Relaxed structures: P-3m1 Ta2C(10-10) on P-1 Ca2V2O7(001)

6 cells of Ta2C(10-10) on 2 of Ca2V2O7(001), with [1-210] along [1-10]; the film is strained by +3.5% and −4.0% in the plane and +0.2% along its normal. The learned potential PET-MAD placed the film on the substrate, for up to three pairs of terminations. DFT then relaxed up to 6 Å on each side of the interface, with the rest of the substrate held and the rest of the film rigid, and the same atoms of each slab alone.

The interface (30 C, 24 Ca, 84 O, 60 Ta and 24 V atoms), relaxed in r2SCAN+rVV10:
222
Lattice="-5.8107 6.8643 0 -7.4866 -6.8643 0 0 0 46.08" pbc="T T F"
O -11.96 0.09 6.705
O -5.311 0.09 6.705
O -9.556 -1.366 7.386
O -2.907 -1.366 7.386
V -10.926 -0.208 7.891
V -4.278 -0.208 7.891
O -7.473 -3.318 8.146
O -6.635 3.547 8.146
O -10.235 1.297 8.454
O -3.586 1.297 8.454
V -8.599 -2.151 8.623
V -7.761 4.713 8.623
Ca -5.304 -3.464 8.883
Ca -4.466 3.4 8.883
O -11.756 -1.103 9.09
O -5.108 -1.103 9.09
Ca -8.079 1.491 9.198
Ca -1.43 1.491 9.198
O -9.685 -3.141 9.525
O -8.847 3.724 9.525
O -7.944 -0.941 9.614
O -1.296 -0.941 9.614
O -7.07 -5.336 10.673
O -6.232 1.528 10.673
O -5.54 -3.123 11.196
Ca -6.15 -0.823 11.189
O -4.702 3.742 11.196
Ca -5.312 6.041 11.189
O -9.16 1.696 11.295
O -2.511 1.696 11.295
O -10.566 -0.656 11.728
O -3.917 -0.656 11.728
Ca -9.816 -2.834 11.804
Ca -3.167 -2.834 11.804
V -6.488 -4.357 11.934
V -5.65 2.507 11.934
V -9.634 0.553 12.396
V -2.985 0.553 12.396
O -8.104 -0.47 12.541
O -1.455 -0.47 12.541
O -7.788 -3.621 12.736
O -6.95 3.243 12.736
O -11.319 1.535 12.992
O -4.67 1.535 12.992
O -6.04 -1.208 13.765
O -5.202 5.656 13.765
O -10.409 -2.916 14.022
O -3.76 -2.916 14.022
O -9.238 0.822 14.199
O -2.589 0.822 14.199
V -7.702 -0.212 14.35
V -1.053 -0.212 14.35
V -5.044 -2.149 14.838
V -4.206 4.715 14.838
O -7.621 -5.845 15.035
Ca -8.399 -3.676 15.034
O -6.783 1.019 15.035
Ca -7.561 3.188 15.034
O -8.191 -1.357 15.448
O -1.543 -1.357 15.448
Ca -11.176 1.222 15.449
Ca -4.528 1.222 15.449
O -6.001 -3.353 15.635
O -5.163 3.511 15.635
O -11.068 -1.122 16.034
O -4.42 -1.122 16.034
O -9.37 1.34 17.004
O -2.721 1.34 17.004
O -8.626 -3.293 17.403
O -7.788 3.571 17.403
O -6.436 -5.29 17.59
Ca -9.262 -1.004 17.588
Ca -2.613 -1.004 17.588
O -5.598 1.575 17.59
Ca -6.228 -2.97 18.003
O -7.006 -0.801 18.002
Ca -5.39 3.894 18.003
O -6.168 6.063 18.002
V -8.745 2.367 18.199
V -2.096 2.367 18.199
V -12.736 0.43 18.688
V -6.087 0.43 18.688
O -11.2 -0.605 18.838
O -4.551 -0.605 18.838
O -4.218 -3.73 19.016
O -3.38 3.134 19.016
O -8.587 -5.439 19.272
O -7.749 1.426 19.272
O -9.119 -1.317 20.046
O -2.47 -1.317 20.046
O -6.873 -3.004 20.32
O -6.026 3.827 20.284
O -12.297 0.746 20.48
O -5.651 0.737 20.484
V -10.811 -0.364 20.642
V -4.144 -0.362 20.624
V -8.165 -2.28 21.131
V -7.317 4.564 21.094
Ca -4.835 -3.87 21.229
Ca -4.019 2.987 21.251
O -9.884 0.823 21.414
O -3.234 0.835 21.391
O -4.739 -1.539 21.63
O -11.382 -1.544 21.651
Ca -7.611 1.059 21.723
Ca -0.967 1.068 21.704
O -9.122 -3.519 21.847
O -8.251 3.331 21.863
O -6.724 5.578 22.321
O -7.606 -1.329 22.458
O -6.714 -5.755 23.399
O -5.899 1.178 23.484
O -4.961 -3.534 23.561
O -4.064 3.284 23.645
Ca -5.617 -1.145 23.731
Ca -5.007 5.576 23.818
O -8.444 1.323 23.885
O -1.859 1.413 23.88
O -3.407 -1.246 24.022
Ca -9.272 -3.177 24.174
O -10.322 -1.197 24.158
Ca -8.337 3.57 24.22
V -5.868 -4.704 24.403
V -5.066 2.238 24.539
V -9.239 0.031 24.644
V -2.492 0.048 24.656
O -1.047 -0.861 25.269
O -4.042 0.912 25.342
O -6.19 3.454 25.292
O -10.566 1.158 25.502
O -8.079 -1.155 25.611
O -6.688 -3.7 25.724
Ta -7.012 -2.196 27.102
Ta -5.161 -4.492 27.166
Ta -1.467 -0.792 27.18
Ta -8.876 0.047 27.219
Ta -3.465 1.401 27.154
Ta -5.427 3.665 27.174
C -8.953 2.064 27.838
C -5.084 -2.501 27.87
C -6.948 -0.194 27.927
C -1.425 1.144 27.898
C -3.404 3.384 27.87
C -5.315 5.663 27.862
Ta -8.92 -3.777 28.71
Ta -3.131 -2.836 28.667
Ta -10.891 -1.535 28.737
Ta -5.05 -0.54 28.733
Ta -7.002 1.766 28.735
Ta -6.983 -6.112 28.779
Ta -6.04 -3.273 29.784
Ta -7.975 -0.992 29.781
Ta -2.37 0.251 29.8
Ta -9.919 1.3 29.784
Ta -4.305 2.519 29.792
Ta -6.265 4.806 29.796
C -4.047 -3.545 30.586
C -5.976 -1.253 30.603
C -0.36 -0.036 30.613
C -7.918 1.031 30.599
C -2.285 2.265 30.598
C -4.237 4.537 30.599
Ta -7.824 -4.925 31.482
Ta -9.758 -2.642 31.475
Ta -4.014 -1.565 31.471
Ta -11.696 -0.361 31.492
Ta -5.958 0.726 31.478
Ta -7.901 3.013 31.471
Ta -5 -4.334 32.436
Ta -6.937 -2.046 32.436
Ta -1.256 -0.902 32.436
Ta -8.873 0.242 32.436
Ta -3.193 1.386 32.436
Ta -5.13 3.674 32.436
C -4.989 -2.352 33.331
C -6.926 -0.063 33.331
C -1.245 1.081 33.331
C -8.862 2.225 33.331
C -3.182 3.369 33.331
C -5.119 5.657 33.331
Ta -6.783 -6.09 34.227
Ta -8.719 -3.801 34.227
Ta -3.039 -2.658 34.227
Ta -10.656 -1.513 34.227
Ta -4.976 -0.369 34.227
Ta -6.913 1.919 34.227
Ta -5.944 -3.187 35.161
Ta -7.881 -0.899 35.161
Ta -2.201 0.245 35.161
Ta -9.818 1.389 35.161
Ta -4.138 2.533 35.161
Ta -6.075 4.821 35.161
C -3.992 -3.502 36.05
C -5.929 -1.214 36.05
C -0.249 -0.07 36.05
C -7.866 1.074 36.05
C -2.186 2.218 36.05
C -4.123 4.506 36.05
Ta -7.666 -4.902 36.849
Ta -9.603 -2.614 36.849
Ta -3.923 -1.47 36.849
Ta -11.54 -0.326 36.849
Ta -5.86 0.818 36.849
Ta -7.797 3.106 36.849
Ta -4.868 -4.265 37.892
Ta -6.805 -1.977 37.892
Ta -1.124 -0.833 37.892
Ta -8.741 0.311 37.892
Ta -3.061 1.455 37.892
Ta -4.998 3.743 37.892
C -4.846 -2.318 38.798
C -6.783 -0.03 38.798
C -1.102 1.114 38.798
C -8.72 2.258 38.798
C -3.039 3.402 38.798
C -4.976 5.69 38.798
Ta -6.609 -6.059 39.345
Ta -8.545 -3.771 39.345
Ta -2.865 -2.627 39.345
Ta -10.482 -1.483 39.345
Ta -4.802 -0.338 39.345
Ta -6.739 1.95 39.345

The strained slab of P-3m1 Ta2C(10-10) alone (30 C and 60 Ta atoms), relaxed in r2SCAN+rVV10:
90
Lattice="-5.8107 6.8643 0 -7.4866 -6.8643 0 0 0 25.6" pbc="T T F"
Ta -1.315 -0.998 6.716
Ta -3.254 1.296 6.715
Ta -5.193 3.58 6.716
Ta -5.273 -4.235 6.76
Ta -7.204 -1.95 6.756
Ta -9.133 0.337 6.754
C -5.186 -2.239 7.305
C -7.122 0.048 7.306
C -1.276 1.006 7.292
C -9.065 2.332 7.304
C -3.211 3.296 7.293
C -5.146 5.585 7.293
Ta -6.839 -6.199 8.194
Ta -8.773 -3.911 8.192
Ta -3.234 -2.594 8.199
Ta -10.71 -1.622 8.191
Ta -5.17 -0.303 8.199
Ta -7.108 1.985 8.2
Ta -2.25 0.238 9.247
Ta -4.186 2.527 9.247
Ta -6.123 4.814 9.247
Ta -6.057 -3.128 9.265
Ta -7.993 -0.84 9.264
Ta -9.931 1.447 9.264
C -4.052 -3.388 10.083
C -5.988 -1.099 10.083
C -0.26 -0.034 10.082
C -7.926 1.188 10.083
C -2.197 2.254 10.082
C -4.133 4.543 10.082
Ta -7.729 -4.913 10.953
Ta -9.666 -2.625 10.952
Ta -4.037 -1.417 10.955
Ta -11.603 -0.337 10.953
Ta -5.974 0.871 10.956
Ta -7.911 3.159 10.956
Ta -4.956 -4.262 11.908
Ta -6.893 -1.974 11.908
Ta -1.213 -0.83 11.908
Ta -8.83 0.314 11.908
Ta -3.15 1.458 11.908
Ta -5.086 3.746 11.908
C -4.945 -2.28 12.803
C -6.882 0.008 12.803
C -1.202 1.153 12.803
C -8.819 2.296 12.803
C -3.139 3.441 12.803
C -5.075 5.729 12.803
Ta -6.739 -6.018 13.699
Ta -8.676 -3.73 13.699
Ta -2.995 -2.586 13.699
Ta -10.613 -1.442 13.699
Ta -4.932 -0.298 13.699
Ta -6.869 1.99 13.699
Ta -5.901 -3.115 14.633
Ta -7.838 -0.827 14.633
Ta -2.157 0.317 14.633
Ta -9.774 1.461 14.633
Ta -4.094 2.605 14.633
Ta -6.031 4.893 14.633
C -3.949 -3.43 15.522
C -5.885 -1.142 15.522
C -0.205 0.002 15.522
C -7.822 1.146 15.522
C -2.142 2.29 15.522
C -4.079 4.578 15.522
Ta -7.622 -4.83 16.321
Ta -9.559 -2.542 16.321
Ta -3.879 -1.398 16.321
Ta -11.496 -0.254 16.321
Ta -5.816 0.89 16.321
Ta -7.753 3.178 16.321
Ta -4.824 -4.193 17.364
Ta -6.761 -1.905 17.364
Ta -1.081 -0.761 17.364
Ta -8.698 0.383 17.364
Ta -3.018 1.527 17.364
Ta -4.954 3.815 17.364
C -4.802 -2.247 18.27
C -6.739 0.041 18.27
C -1.059 1.185 18.27
C -8.676 2.329 18.27
C -2.996 3.473 18.27
C -4.932 5.762 18.27
Ta -6.565 -5.987 18.817
Ta -8.502 -3.699 18.817
Ta -2.822 -2.555 18.817
Ta -10.439 -1.411 18.817
Ta -4.758 -0.267 18.817
Ta -6.695 2.021 18.817

The interface (30 C, 24 Ca, 84 O, 60 Ta and 24 V atoms), relaxed in r2SCAN+rVV10:
222
Lattice="-5.8107 6.8643 0 -7.4866 -6.8643 0 0 0 44.8" pbc="T T F"
O -9.728 1.613 6.741
O -3.079 1.612 6.741
O -6.967 -5.046 7.268
O -6.13 1.818 7.268
O -9.128 -2.9 7.351
O -8.29 3.964 7.351
O -7.346 -0.619 7.518
O -0.697 -0.619 7.518
Ca -9.603 -0.601 7.579
Ca -2.954 -0.601 7.579
Ca -6.82 -2.84 7.92
V -9.213 2.631 7.936
V -2.564 2.631 7.936
Ca -5.982 4.024 7.92
V -7.412 -6.197 8.323
V -6.574 0.667 8.323
O -11.643 -0.338 8.553
O -4.994 -0.338 8.553
O -4.764 -3.603 8.777
O -3.926 3.261 8.777
O -8.23 1.524 8.951
O -1.582 1.524 8.951
O -9.583 -1.09 9.844
O -2.934 -1.09 9.844
O -7.34 -2.836 10.124
O -6.502 4.028 10.124
O -6.997 -5.925 10.184
O -6.159 0.939 10.184
V -11.323 -0.07 10.38
V -4.674 -0.07 10.38
V -8.626 -2.046 10.91
V -7.788 4.818 10.91
Ca -5.306 -3.579 11.072
O -10.358 1.102 11.09
O -3.709 1.102 11.09
Ca -4.468 3.286 11.072
O -11.794 -1.241 11.45
O -5.146 -1.241 11.45
Ca -8.092 1.322 11.448
Ca -1.443 1.322 11.448
O -9.59 -3.248 11.686
O -8.752 3.616 11.686
O -7.99 -1.013 12.077
O -1.341 -1.013 12.077
O -7.129 -5.415 13.047
O -6.291 1.449 13.047
O -5.547 -3.184 13.446
O -4.709 3.68 13.446
Ca -6.183 -0.895 13.631
O -9.168 1.684 13.633
O -2.519 1.684 13.633
Ca -5.345 5.969 13.631
Ca -9.798 -2.861 14.046
Ca -3.149 -2.861 14.046
O -10.576 -0.692 14.046
O -3.928 -0.692 14.046
V -6.504 -4.388 14.242
V -5.667 2.476 14.242
V -9.658 0.539 14.731
V -3.009 0.539 14.731
O -8.121 -0.496 14.882
O -1.473 -0.496 14.882
O -7.788 -3.621 15.059
O -6.95 3.243 15.059
O -11.319 1.535 15.315
O -4.67 1.535 15.315
O -6.04 -1.208 16.089
O -5.202 5.656 16.089
O -10.409 -2.916 16.345
O -3.76 -2.916 16.345
O -9.238 0.822 16.523
O -2.589 0.822 16.523
V -7.702 -0.212 16.673
V -1.053 -0.212 16.673
V -5.044 -2.149 17.162
V -4.206 4.715 17.162
O -7.621 -5.845 17.359
Ca -8.399 -3.676 17.358
O -6.783 1.019 17.359
Ca -7.561 3.188 17.358
O -8.191 -1.357 17.771
O -1.543 -1.357 17.771
Ca -11.176 1.222 17.773
Ca -4.528 1.222 17.773
O -6.001 -3.353 17.958
O -5.163 3.511 17.958
O -11.068 -1.122 18.357
O -4.42 -1.122 18.357
O -9.37 1.34 19.327
O -2.721 1.34 19.327
O -8.635 -3.275 19.748
O -7.756 3.578 19.758
Ca -9.236 -0.98 19.934
Ca -2.575 -0.966 19.904
O -6.388 -5.253 20.032
O -5.539 1.566 19.994
Ca -5.33 3.98 20.235
Ca -6.146 -2.915 20.283
O -7.015 -0.821 20.385
O -6.176 6.108 20.389
V -8.716 2.347 20.511
V -2.118 2.383 20.516
V -6.009 0.373 21.045
O -4.545 -0.746 21.141
V -12.697 0.437 21.097
O -11.192 -0.641 21.163
O -3.411 3.131 21.345
O -4.167 -3.76 21.38
O -8.671 -5.404 21.628
O -7.793 1.366 21.575
O -9.118 -1.184 22.536
O -2.376 -1.058 22.478
O -5.976 3.962 22.483
O -6.792 -2.997 22.558
V -4.157 -0.595 22.946
O -5.638 0.616 22.87
O -12.358 0.743 22.944
V -10.922 -0.501 22.989
V -7.434 4.3 23.215
V -8.191 -2.484 23.328
Ca -4.937 -4.075 23.528
Ca -4.168 2.928 23.539
Ca -7.856 0.572 23.805
Ca -1.354 0.759 23.84
O -8.137 2.817 23.93
O -9.344 -3.749 24.008
O -4.219 -1.997 24.015
O -11.383 -1.699 24.103
O -10.191 0.644 24.334
O -3.683 0.525 24.528
O -7.263 5.116 24.841
O -7.869 -1.493 24.878
Ta -3.339 -1.578 25.846
Ta -7.234 3.093 25.848
Ta -8.683 -3.07 25.892
Ta -10.674 -0.707 25.902
Ta -5.085 0.809 26.004
Ta -6.637 -5.26 26.235
C -7.14 1.075 26.518
C -5.215 -1.19 26.647
C -12.625 -0.445 26.639
C -9.143 3.318 26.58
C -8.715 -5.029 26.652
C -10.652 -2.689 26.658
Ta -7.155 -0.892 27.405
Ta -5.186 -3.154 27.51
Ta -9.071 1.371 27.477
Ta -5.102 4.509 27.536
Ta -1.238 -0.043 27.591
Ta -3.163 2.263 27.582
Ta -9.766 -1.764 28.543
Ta -4.198 -0.479 28.533
Ta -6.164 1.807 28.523
Ta -8.081 4.087 28.523
Ta -7.839 -4.041 28.582
Ta -11.696 0.514 28.596
C -7.908 -6.075 29.405
C -9.847 -3.769 29.397
C -4.24 -2.494 29.38
C -11.785 -1.522 29.386
C -6.195 -0.215 29.351
C -8.142 2.067 29.354
Ta -6.211 -2.206 30.238
Ta -8.145 0.077 30.221
Ta -10.076 2.376 30.246
Ta -2.381 1.118 30.282
Ta -4.32 3.393 30.274
Ta -6.253 5.679 30.275
Ta -7.025 -5.179 31.206
Ta -8.962 -2.89 31.206
Ta -3.282 -1.746 31.206
Ta -10.899 -0.602 31.206
Ta -5.219 0.542 31.206
Ta -7.155 2.83 31.206
C -8.973 -4.873 32.101
C -10.91 -2.585 32.101
C -5.23 -1.441 32.101
C -12.847 -0.297 32.101
C -7.167 0.847 32.101
C -9.103 3.135 32.101
Ta -5.242 -3.423 32.996
Ta -7.179 -1.135 32.996
Ta -1.499 0.009 32.996
Ta -9.116 1.153 32.996
Ta -3.436 2.297 32.996
Ta -5.373 4.585 32.996
Ta -8.017 -4.037 33.931
Ta -9.954 -1.749 33.931
Ta -4.274 -0.605 33.931
Ta -11.891 0.539 33.931
Ta -6.211 1.683 33.931
Ta -8.148 3.971 33.931
C -8.032 -6.011 34.819
C -9.969 -3.723 34.819
C -4.289 -2.579 34.819
C -11.906 -1.435 34.819
C -6.226 -0.291 34.819
C -8.163 1.998 34.819
Ta -6.295 -2.322 35.619
Ta -8.232 -0.034 35.619
Ta -2.552 1.11 35.619
Ta -10.169 2.254 35.619
Ta -4.489 3.398 35.619
Ta -6.426 5.686 35.619
Ta -7.157 -5.247 36.662
Ta -9.094 -2.959 36.662
Ta -3.414 -1.815 36.662
Ta -11.031 -0.671 36.662
Ta -5.35 0.473 36.662
Ta -7.287 2.761 36.662
C -9.116 -4.906 37.568
C -11.053 -2.618 37.568
C -5.372 -1.474 37.568
C -12.989 -0.33 37.568
C -7.309 0.814 37.568
C -9.246 3.102 37.568
Ta -5.416 -3.454 38.115
Ta -7.353 -1.166 38.115
Ta -1.673 -0.022 38.115
Ta -9.29 1.122 38.115
Ta -3.61 2.266 38.115
Ta -5.546 4.554 38.115

The interface (30 C, 24 Ca, 84 O, 60 Ta and 24 V atoms), relaxed in r2SCAN+rVV10:
222
Lattice="-5.8107 6.8643 0 -7.4866 -6.8643 0 0 0 46.08" pbc="T T F"
O -11.96 0.09 6.737
O -5.311 0.09 6.737
O -9.556 -1.366 7.419
O -2.907 -1.366 7.419
V -10.926 -0.208 7.923
V -4.278 -0.208 7.923
O -7.473 -3.318 8.178
O -6.635 3.547 8.178
O -10.235 1.297 8.486
O -3.586 1.297 8.486
V -8.599 -2.151 8.655
V -7.761 4.713 8.655
Ca -5.304 -3.464 8.916
Ca -4.466 3.4 8.916
O -11.756 -1.103 9.123
O -5.108 -1.103 9.123
Ca -8.079 1.491 9.23
Ca -1.43 1.491 9.23
O -9.685 -3.141 9.557
O -7.944 -0.941 9.646
O -1.296 -0.941 9.646
O -8.847 3.724 9.557
O -7.07 -5.336 10.705
O -6.232 1.528 10.705
O -5.54 -3.123 11.229
Ca -6.15 -0.823 11.221
O -4.702 3.742 11.229
Ca -5.312 6.041 11.221
O -9.16 1.696 11.327
O -2.511 1.696 11.327
Ca -9.816 -2.834 11.836
Ca -3.167 -2.834 11.836
O -10.566 -0.656 11.761
O -3.917 -0.656 11.761
V -6.488 -4.357 11.966
V -5.65 2.507 11.966
V -9.634 0.553 12.428
V -2.985 0.553 12.428
O -8.104 -0.47 12.573
O -1.455 -0.47 12.573
O -7.788 -3.621 12.768
O -6.95 3.243 12.768
O -11.319 1.535 13.024
O -4.67 1.535 13.024
O -6.04 -1.208 13.797
O -5.202 5.656 13.797
O -10.409 -2.916 14.054
O -3.76 -2.916 14.054
O -9.238 0.822 14.231
O -2.589 0.822 14.231
V -7.702 -0.212 14.382
V -1.053 -0.212 14.382
V -5.044 -2.149 14.871
V -4.206 4.715 14.871
O -7.621 -5.845 15.067
Ca -8.399 -3.676 15.066
O -6.783 1.019 15.067
Ca -7.561 3.188 15.066
O -8.191 -1.357 15.48
O -1.543 -1.357 15.48
Ca -11.176 1.222 15.482
Ca -4.528 1.222 15.482
O -6.001 -3.353 15.667
O -5.163 3.511 15.667
O -11.068 -1.122 16.066
O -4.42 -1.122 16.066
O -9.37 1.34 17.036
O -2.721 1.34 17.036
O -8.626 -3.293 17.435
O -7.788 3.571 17.435
O -6.436 -5.29 17.622
Ca -9.262 -1.004 17.621
Ca -2.613 -1.004 17.621
O -5.598 1.575 17.622
Ca -6.228 -2.97 18.036
O -7.006 -0.801 18.035
Ca -5.39 3.894 18.036
O -6.168 6.063 18.035
V -8.745 2.367 18.231
V -2.096 2.367 18.231
V -12.736 0.43 18.72
V -6.087 0.43 18.72
O -11.2 -0.605 18.871
O -4.551 -0.605 18.871
O -4.218 -3.73 19.048
O -3.38 3.134 19.048
O -8.587 -5.439 19.305
O -7.749 1.426 19.305
O -9.119 -1.317 20.078
O -2.47 -1.317 20.078
O -6.82 -2.965 20.312
O -6.036 3.825 20.294
O -5.696 0.646 20.539
O -12.348 0.694 20.517
V -10.844 -0.388 20.677
V -4.15 -0.365 20.684
V -8.146 -2.303 21.123
V -7.342 4.524 21.104
Ca -4.892 -3.864 21.298
Ca -4.062 2.988 21.259
O -9.95 0.83 21.43
O -3.241 0.873 21.361
O -9.115 -3.583 21.737
O -11.411 -1.57 21.701
Ca -7.703 0.986 21.705
Ca -1.002 0.977 21.747
O -8.33 3.266 21.746
O -4.569 -1.508 21.845
O -7.598 -1.424 22.504
O -6.807 5.435 22.452
O -6.718 -5.66 23.288
O -5.98 1.164 23.273
O -4.097 3.255 23.644
O -5.028 -3.368 23.724
Ca -5.633 -1.067 23.852
O -8.565 1.417 23.904
Ca -4.949 5.498 23.895
Ca -9.327 -3.187 23.968
O -1.802 1.452 23.961
Ca -8.468 3.641 24.012
O -10.17 -1.13 24.065
V -6.037 -4.607 24.419
V -5.174 2.12 24.412
V -9.367 0.191 24.759
O -4.14 0.622 25.013
O -6.391 3.37 24.994
O -2.382 -1.295 25.207
V -2.204 0.515 25.293
O -7.373 -3.721 25.441
O -11.007 0.914 25.466
O -8.43 -0.889 26.106
O -0.451 0.382 26.351
Ta -6.447 2.962 26.929
Ta -6.426 -5.001 27.032
Ta -8.218 -2.752 27.041
Ta -4.604 0.752 26.956
Ta -2.7 -1.715 27.091
Ta -10.287 -0.387 27.089
Ta -7.388 0.101 27.785
Ta -1.725 1.256 27.891
Ta -9.263 2.459 27.945
Ta -3.578 3.614 27.908
Ta -5.594 5.85 27.908
Ta -5.381 -2.133 27.952
C -5.437 -4.155 28.767
C -7.385 -1.843 28.779
C -1.746 -0.753 28.781
C -9.307 0.415 28.788
C -3.648 1.57 28.764
C -5.566 3.858 28.757
Ta -5.596 1.871 29.645
Ta -7.405 -3.868 29.665
Ta -9.341 -1.593 29.698
Ta -3.673 -0.431 29.683
Ta -11.287 0.705 29.666
Ta -7.52 4.11 29.688
Ta -4.534 -3.338 30.606
Ta -6.468 -1.036 30.58
Ta -0.784 0.106 30.579
Ta -8.396 1.234 30.579
Ta -2.719 2.391 30.59
Ta -4.652 4.68 30.592
C -6.479 -3.029 31.486
C -8.415 -0.743 31.483
C -2.734 0.404 31.48
C -10.348 1.541 31.484
C -4.67 2.686 31.478
C -6.605 4.983 31.483
Ta -6.502 -5.019 32.378
Ta -8.439 -2.73 32.378
Ta -2.759 -1.586 32.378
Ta -10.376 -0.442 32.378
Ta -4.696 0.702 32.378
Ta -6.633 2.99 32.378
Ta -5.511 -2.198 33.279
Ta -7.447 0.09 33.279
Ta -1.767 1.234 33.279
Ta -9.384 2.378 33.279
Ta -3.704 3.522 33.279
Ta -5.641 5.81 33.279
C -5.522 -4.181 34.174
C -7.458 -1.892 34.174
C -1.778 -0.748 34.174
C -9.395 0.396 34.174
C -3.715 1.54 34.174
C -5.652 3.828 34.174
Ta -7.486 -3.887 35.063
Ta -9.423 -1.599 35.063
Ta -3.742 -0.455 35.063
Ta -11.36 0.689 35.063
Ta -5.679 1.833 35.063
Ta -7.616 4.121 35.063
Ta -4.568 -3.34 35.941
Ta -6.504 -1.052 35.941
Ta -0.824 0.092 35.941
Ta -8.441 1.236 35.941
Ta -2.761 2.38 35.941
Ta -4.698 4.668 35.941
C -6.538 -3.047 36.866
C -8.475 -0.759 36.866
C -2.794 0.385 36.866
C -10.412 1.529 36.866
C -4.731 2.674 36.866
C -6.668 4.962 36.866
Ta -6.535 -5.009 37.813
Ta -8.471 -2.721 37.813
Ta -2.791 -1.577 37.813
Ta -10.408 -0.433 37.813
Ta -4.728 0.711 37.813
Ta -6.665 2.999 37.813
Ta -5.648 -2.257 38.657
Ta -7.585 0.031 38.657
Ta -1.904 1.175 38.657
Ta -9.521 2.319 38.657
Ta -3.841 3.463 38.657
Ta -5.778 5.751 38.657
C -5.53 -4.135 39.385
C -7.467 -1.846 39.385
C -1.787 -0.702 39.385
C -9.404 0.442 39.385
C -3.724 1.586 39.385
C -5.661 3.874 39.385

The strained slab of P-3m1 Ta2C(10-10) alone (30 C and 60 Ta atoms), relaxed in r2SCAN+rVV10:
90
Lattice="-5.8107 6.8643 0 -7.4866 -6.8643 0 0 0 25.6" pbc="T T F"
Ta -6.347 -5.018 6.635
Ta -8.284 -2.731 6.635
Ta -2.603 -1.587 6.635
Ta -10.221 -0.442 6.635
Ta -4.54 0.702 6.635
Ta -6.477 2.99 6.635
Ta -5.345 -2.1 7.474
Ta -7.282 0.188 7.474
Ta -1.602 1.332 7.474
Ta -9.219 2.476 7.474
Ta -3.538 3.62 7.474
Ta -5.475 5.908 7.474
C -5.389 -4.134 8.322
C -7.326 -1.846 8.322
C -1.645 -0.702 8.322
C -9.262 0.443 8.322
C -3.582 1.587 8.322
C -5.519 3.875 8.322
Ta -7.349 -3.858 9.229
Ta -9.286 -1.57 9.229
Ta -3.606 -0.426 9.229
Ta -11.223 0.718 9.229
Ta -5.543 1.862 9.229
Ta -7.48 4.151 9.229
Ta -4.482 -3.327 10.151
Ta -6.419 -1.039 10.151
Ta -0.739 0.105 10.151
Ta -8.356 1.249 10.151
Ta -2.676 2.393 10.151
Ta -4.613 4.681 10.151
C -6.428 -3.023 11.048
C -8.365 -0.735 11.048
C -2.685 0.409 11.048
C -10.302 1.553 11.048
C -4.622 2.697 11.048
C -6.559 4.985 11.048
Ta -6.451 -5.01 11.938
Ta -8.388 -2.722 11.938
Ta -2.708 -1.578 11.938
Ta -10.325 -0.434 11.938
Ta -4.645 0.71 11.938
Ta -6.582 2.998 11.938
Ta -5.459 -2.19 12.84
Ta -7.396 0.099 12.84
Ta -1.716 1.243 12.84
Ta -9.333 2.387 12.84
Ta -3.653 3.531 12.84
Ta -5.59 5.819 12.84
C -5.471 -4.172 13.735
C -7.407 -1.884 13.735
C -1.727 -0.74 13.735
C -9.344 0.404 13.735
C -3.664 1.548 13.735
C -5.601 3.836 13.735
Ta -7.435 -3.878 14.624
Ta -9.372 -1.59 14.624
Ta -3.691 -0.446 14.624
Ta -11.308 0.698 14.624
Ta -5.628 1.842 14.624
Ta -7.565 4.13 14.624
Ta -4.516 -3.332 15.502
Ta -6.453 -1.044 15.502
Ta -0.773 0.1 15.502
Ta -8.39 1.244 15.502
Ta -2.71 2.388 15.502
Ta -4.647 4.676 15.502
C -6.486 -3.038 16.427
C -8.423 -0.75 16.427
C -2.743 0.394 16.427
C -10.36 1.538 16.427
C -4.68 2.682 16.427
C -6.617 4.97 16.427
Ta -6.483 -5.001 17.374
Ta -8.42 -2.713 17.374
Ta -2.74 -1.569 17.374
Ta -10.357 -0.425 17.374
Ta -4.677 0.719 17.374
Ta -6.614 3.007 17.374
Ta -5.596 -2.249 18.218
Ta -7.533 0.04 18.218
Ta -1.853 1.184 18.218
Ta -9.47 2.328 18.218
Ta -3.79 3.472 18.218
Ta -5.727 5.76 18.218
C -5.479 -4.126 18.946
C -7.416 -1.838 18.946
C -1.736 -0.694 18.946
C -9.353 0.45 18.946
C -3.673 1.594 18.946
C -5.61 3.882 18.946
